Relaxed structures: Ga5P3Se3

In Ga5P3Se3, a fraction x of the Ga atoms was replaced by Al. Every composition used one cell of 11 atoms with 5 of these sites, and the atoms and the lattice relaxed.

Ga5P3Se3 (Pmm2), relaxed in LDA (GPAW):
{"group": "Pmm2", "cell": {"a": 3.828, "b": 11.452, "c": 5.445}, "sites": [["Ga", "1a", 0, 0, 0.0011], ["Ga", "2g", 0, 0.3392, 0.0066], ["Ga", "2h", 0.5, 0.1662, 0.4985], ["P", "1c", 0.5, 0, 0.7509], ["P", "2g", 0, 0.1684, 0.2482], ["Se", "1b", 0, 0.5, 0.2723], ["Se", "2h", 0.5, 0.3484, 0.7248]]}

Ga5P3Se3 (Pmm2), relaxed in rSCAN (GPAW):
{"group": "Pmm2", "cell": {"a": 3.87, "b": 11.603, "c": 5.528}, "sites": [["Ga", "1a", 0, 0, 0.0004], ["Ga", "2g", 0, 0.3372, 0.0073], ["Ga", "2h", 0.5, 0.164, 0.4975], ["P", "1c", 0.5, 0, 0.7514], ["P", "2g", 0, 0.1673, 0.2491], ["Se", "1b", 0, 0.5, 0.2599], ["Se", "2h", 0.5, 0.3422, 0.7304]]}

Ga5P3Se3 (Pmm2), relaxed in SCAN+rVV10 (VASP):
{"group": "Pmm2", "cell": {"a": 3.852, "b": 11.51, "c": 5.489}, "sites": [["Ga", "1a", 0, 0, 0.9995], ["Ga", "2g", 0, 0.3364, 0.0077], ["Ga", "2h", 0.5, 0.1636, 0.4977], ["P", "1c", 0.5, 0, 0.7517], ["P", "2g", 0, 0.1666, 0.2496], ["Se", "1b", 0, 0.5, 0.2623], ["Se", "2h", 0.5, 0.3434, 0.7285]]}

Ga5P3Se3 (Pmm2), relaxed in HSEsol (our DFT code):
{"group": "Pmm2", "cell": {"a": 3.83, "b": 11.479, "c": 5.464}, "sites": [["Ga", "1a", 0, 0, 0.0001], ["Ga", "2g", 0, 0.3375, 0.0075], ["Ga", "2h", 0.5, 0.1642, 0.4973], ["P", "1c", 0.5, 0, 0.7512], ["P", "2g", 0, 0.1673, 0.2487], ["Se", "1b", 0, 0.5, 0.2633], ["Se", "2h", 0.5, 0.3432, 0.7294]]}

Al2Ga3P3Se3 (Pm), relaxed in PBEsol (our DFT code):
{"group": "Pm", "cell": {"a": 5.486, "b": 3.846, "c": 11.518, "beta": 90.02}, "sites": [["Al", "1a", 0.9948, 0, 0.6599], ["Al", "1b", 0.5003, 0.5, 0.1667], ["Ga", "1a", 0.9921, 0, 0.3366], ["Ga", "1a", 0.9989, 0, 0.9988], ["Ga", "1b", 0.5039, 0.5, 0.8374], ["P", "1a", 0.7511, 0, 0.1666], ["P", "1a", 0.7516, 0, 0.831], ["P", "1b", 0.2481, 0.5, 0.0006], ["Se", "1a", 0.7353, 0, 0.4996], ["Se", "1b", 0.2701, 0.5, 0.6568], ["Se", "1b", 0.2735, 0.5, 0.3459]]}

Al2Ga3P3Se3 (Pm), relaxed in r2SCAN (our DFT code):
{"group": "Pm", "cell": {"a": 5.518, "b": 3.862, "c": 11.579, "beta": 90.02}, "sites": [["Al", "1a", 0.0048, 0, 0.6611], ["Al", "1b", 0.499, 0.5, 0.1654], ["Ga", "1a", 0.0005, 0, 0.9989], ["Ga", "1a", 0.0092, 0, 0.3356], ["Ga", "1b", 0.495, 0.5, 0.8385], ["P", "1a", 0.2484, 0, 0.8316], ["P", "1a", 0.2501, 0, 0.166], ["P", "1b", 0.7516, 0.5, 0.0007], ["Se", "1a", 0.2563, 0, 0.5001], ["Se", "1b", 0.7311, 0.5, 0.3412], ["Se", "1b", 0.7346, 0.5, 0.661]]}

Al2Ga3P3Se3 (Pm), relaxed in LDA (GPAW):
{"group": "Pm", "cell": {"a": 5.447, "b": 3.827, "c": 11.447, "beta": 90.04}, "sites": [["Al", "1a", 0.9951, 0, 0.6587], ["Al", "1b", 0.5003, 0.5, 0.168], ["Ga", "1a", 0.9933, 0, 0.3378], ["Ga", "1a", 0.9984, 0, 0.9989], ["Ga", "1b", 0.5032, 0.5, 0.8359], ["P", "1a", 0.7497, 0, 0.1675], ["P", "1a", 0.7531, 0, 0.8296], ["P", "1b", 0.2497, 0.5, 0.0014], ["Se", "1a", 0.7311, 0, 0.4998], ["Se", "1b", 0.2703, 0.5, 0.6546], ["Se", "1b", 0.2755, 0.5, 0.3479]]}

Al2Ga3P3Se3 (Pm), relaxed in rSCAN (GPAW):
{"group": "Pm", "cell": {"a": 5.525, "b": 3.867, "c": 11.591, "beta": 90.01}, "sites": [["Al", "1a", 0.0046, 0, 0.6608], ["Al", "1b", 0.499, 0.5, 0.1658], ["Ga", "1a", 0.0008, 0, 0.9991], ["Ga", "1a", 0.0084, 0, 0.336], ["Ga", "1b", 0.4955, 0.5, 0.8376], ["P", "1a", 0.2474, 0, 0.8307], ["P", "1a", 0.2518, 0, 0.1665], ["P", "1b", 0.7504, 0.5, 0.0013], ["Se", "1a", 0.2567, 0, 0.5004], ["Se", "1b", 0.7304, 0.5, 0.3414], ["Se", "1b", 0.7354, 0.5, 0.6603]]}

Al2Ga3P3Se3 (Pm), relaxed in HSEsol (our DFT code):
{"group": "Pm", "cell": {"a": 5.472, "b": 3.834, "c": 11.488, "beta": 90.0}, "sites": [["Al", "1a", 0.0046, 0, 0.6603], ["Al", "1b", 0.4994, 0.5, 0.1662], ["Ga", "1a", 0.0008, 0, 0.9989], ["Ga", "1a", 0.0081, 0, 0.3366], ["Ga", "1b", 0.4957, 0.5, 0.8374], ["P", "1a", 0.2484, 0, 0.8313], ["P", "1a", 0.2489, 0, 0.1666], ["P", "1b", 0.7516, 0.5, 0.0005], ["Se", "1a", 0.2607, 0, 0.4999], ["Se", "1b", 0.7298, 0.5, 0.3433], ["Se", "1b", 0.7324, 0.5, 0.659]]}

Al3Ga2P3Se3 (Pmm2), relaxed in PBEsol (our DFT code):
{"group": "Pmm2", "cell": {"a": 3.843, "b": 11.541, "c": 5.495}, "sites": [["Al", "1a", 0, 0, 0.0021], ["Al", "2g", 0, 0.3396, 0.006], ["Ga", "2h", 0.5, 0.1635, 0.4964], ["P", "1c", 0.5, 0, 0.7515], ["P", "2g", 0, 0.1686, 0.2483], ["Se", "1b", 0, 0.5, 0.2628], ["Se", "2h", 0.5, 0.3431, 0.7312]]}

Al3Ga2P3Se3 (Pmm2), relaxed in r2SCAN (our DFT code):
{"group": "Pmm2", "cell": {"a": 3.86, "b": 11.604, "c": 5.52}, "sites": [["Al", "1a", 0, 0, 0.0014], ["Al", "2g", 0, 0.3384, 0.0063], ["Ga", "2h", 0.5, 0.1623, 0.4956], ["P", "1c", 0.5, 0, 0.7519], ["P", "2g", 0, 0.1679, 0.2484], ["Se", "1b", 0, 0.5, 0.2542], ["Se", "2h", 0.5, 0.3389, 0.7361]]}

Al3Ga2P3Se3 (Pmm2), relaxed in LDA (GPAW):
{"group": "Pmm2", "cell": {"a": 3.824, "b": 11.456, "c": 5.453}, "sites": [["Al", "1a", 0, 0, 0.0023], ["Al", "2g", 0, 0.3407, 0.0056], ["Ga", "2h", 0.5, 0.165, 0.497], ["P", "1c", 0.5, 0, 0.7528], ["P", "2g", 0, 0.1693, 0.2461], ["Se", "1b", 0, 0.5, 0.2667], ["Se", "2h", 0.5, 0.3456, 0.7306]]}

Al3Ga2P3Se3 (Pmm2), relaxed in rSCAN (GPAW):
{"group": "Pmm2", "cell": {"a": 3.864, "b": 11.601, "c": 5.524}, "sites": [["Al", "1a", 0, 0, 0.0015], ["Al", "2g", 0, 0.3387, 0.0061], ["Ga", "2h", 0.5, 0.163, 0.4961], ["P", "1c", 0.5, 0, 0.7536], ["P", "2g", 0, 0.1681, 0.2468], ["Se", "1b", 0, 0.5, 0.2545], ["Se", "2h", 0.5, 0.3399, 0.7364]]}

Al3Ga2P3Se3 (Pmm2), relaxed in SCAN+rVV10 (VASP):
{"group": "Pmm2", "cell": {"a": 3.849, "b": 11.548, "c": 5.494}, "sites": [["Al", "1a", 0, 0, 0.0012], ["Al", "2g", 0, 0.339, 0.0061], ["Ga", "2h", 0.5, 0.1623, 0.4954], ["P", "1c", 0.5, 0, 0.7525], ["P", "2g", 0, 0.1681, 0.2478], ["Se", "1b", 0, 0.5, 0.258], ["Se", "2h", 0.5, 0.3404, 0.735]]}

Al3Ga2P3Se3 (Pmm2), relaxed in HSEsol (our DFT code):
{"group": "Pmm2", "cell": {"a": 3.833, "b": 11.512, "c": 5.478}, "sites": [["Al", "1a", 0, 0, 0.0017], ["Al", "2g", 0, 0.3393, 0.0058], ["Ga", "2h", 0.5, 0.1633, 0.4962], ["P", "1c", 0.5, 0, 0.7512], ["P", "2g", 0, 0.1684, 0.2485], ["Se", "1b", 0, 0.5, 0.2588], ["Se", "2h", 0.5, 0.3409, 0.7338]]}

Al4GaP3Se3 (Pmm2), relaxed in PBEsol (our DFT code):
{"group": "Pmm2", "cell": {"a": 3.847, "b": 11.526, "c": 5.496}, "sites": [["Al", "2g", 0, 0.3389, 0.0055], ["Al", "2h", 0.5, 0.165, 0.4985], ["Ga", "1a", 0, 0, 0.0017], ["P", "1c", 0.5, 0, 0.7521], ["P", "2g", 0, 0.1682, 0.2486], ["Se", "1b", 0, 0.5, 0.2614], ["Se", "2h", 0.5, 0.3434, 0.7299]]}

Al4GaP3Se3 (Pmm2), relaxed in LDA (GPAW):
{"group": "Pmm2", "cell": {"a": 3.824, "b": 11.443, "c": 5.451}, "sites": [["Al", "2g", 0, 0.3399, 0.0053], ["Al", "2h", 0.5, 0.1662, 0.4984], ["Ga", "1a", 0, 0, 0.0018], ["P", "1c", 0.5, 0, 0.7493], ["P", "2g", 0, 0.1695, 0.249], ["Se", "1b", 0, 0.5, 0.2652], ["Se", "2h", 0.5, 0.345, 0.7293]]}

Al4GaP3Se3 (Pmm2), relaxed in rSCAN (GPAW):
{"group": "Pmm2", "cell": {"a": 3.864, "b": 11.582, "c": 5.523}, "sites": [["Al", "2g", 0, 0.338, 0.006], ["Al", "2h", 0.5, 0.1644, 0.4974], ["Ga", "1a", 0, 0, 0.0009], ["P", "1c", 0.5, 0, 0.7491], ["P", "2g", 0, 0.1685, 0.2501], ["Se", "1b", 0, 0.5, 0.2531], ["Se", "2h", 0.5, 0.339, 0.7352]]}

Al4GaP3Se3 (Pmm2), relaxed in HSEsol (our DFT code):
{"group": "Pmm2", "cell": {"a": 3.837, "b": 11.496, "c": 5.481}, "sites": [["Al", "2g", 0, 0.3387, 0.0054], ["Al", "2h", 0.5, 0.1648, 0.498], ["Ga", "1a", 0, 0, 0.0013], ["P", "1c", 0.5, 0, 0.7518], ["P", "2g", 0, 0.168, 0.2486], ["Se", "1b", 0, 0.5, 0.2576], ["Se", "2h", 0.5, 0.3412, 0.7328]]}

Al5P3Se3 (Pmm2), relaxed in LDA (GPAW):
{"group": "Pmm2", "cell": {"a": 3.823, "b": 11.445, "c": 5.454}, "sites": [["Al", "1a", 0, 0, 0.0017], ["Al", "2g", 0, 0.3399, 0.0055], ["Al", "2h", 0.5, 0.1662, 0.4984], ["P", "1c", 0.5, 0, 0.7505], ["P", "2g", 0, 0.169, 0.2482], ["Se", "1b", 0, 0.5, 0.2649], ["Se", "2h", 0.5, 0.3449, 0.7295]]}

Al5P3Se3 (Pmm2), relaxed in rSCAN (GPAW):
{"group": "Pmm2", "cell": {"a": 3.862, "b": 11.58, "c": 5.524}, "sites": [["Al", "1a", 0, 0, 0.0008], ["Al", "2g", 0, 0.3379, 0.0061], ["Al", "2h", 0.5, 0.1643, 0.4974], ["P", "1c", 0.5, 0, 0.7508], ["P", "2g", 0, 0.1679, 0.2492], ["Se", "1b", 0, 0.5, 0.253], ["Se", "2h", 0.5, 0.339, 0.7351]]}

Al5P3Se3 (Pmm2), relaxed in SCAN+rVV10 (VASP):
{"group": "Pmm2", "cell": {"a": 3.852, "b": 11.543, "c": 5.498}, "sites": [["Al", "1a", 0, 0, 0.001], ["Al", "2g", 0, 0.3385, 0.0059], ["Al", "2h", 0.5, 0.1648, 0.4974], ["P", "1c", 0.5, 0, 0.7506], ["P", "2g", 0, 0.1683, 0.2489], ["Se", "1b", 0, 0.5, 0.2564], ["Se", "2h", 0.5, 0.3403, 0.734]]}

Al5P3Se3 (Pmm2), relaxed in HSEsol (our DFT code):
{"group": "Pmm2", "cell": {"a": 3.84, "b": 11.509, "c": 5.489}, "sites": [["Al", "1a", 0, 0, 0.0014], ["Al", "2g", 0, 0.3388, 0.0055], ["Al", "2h", 0.5, 0.1651, 0.498], ["P", "1c", 0.5, 0, 0.7508], ["P", "2g", 0, 0.1684, 0.2487], ["Se", "1b", 0, 0.5, 0.257], ["Se", "2h", 0.5, 0.3411, 0.7334]]}
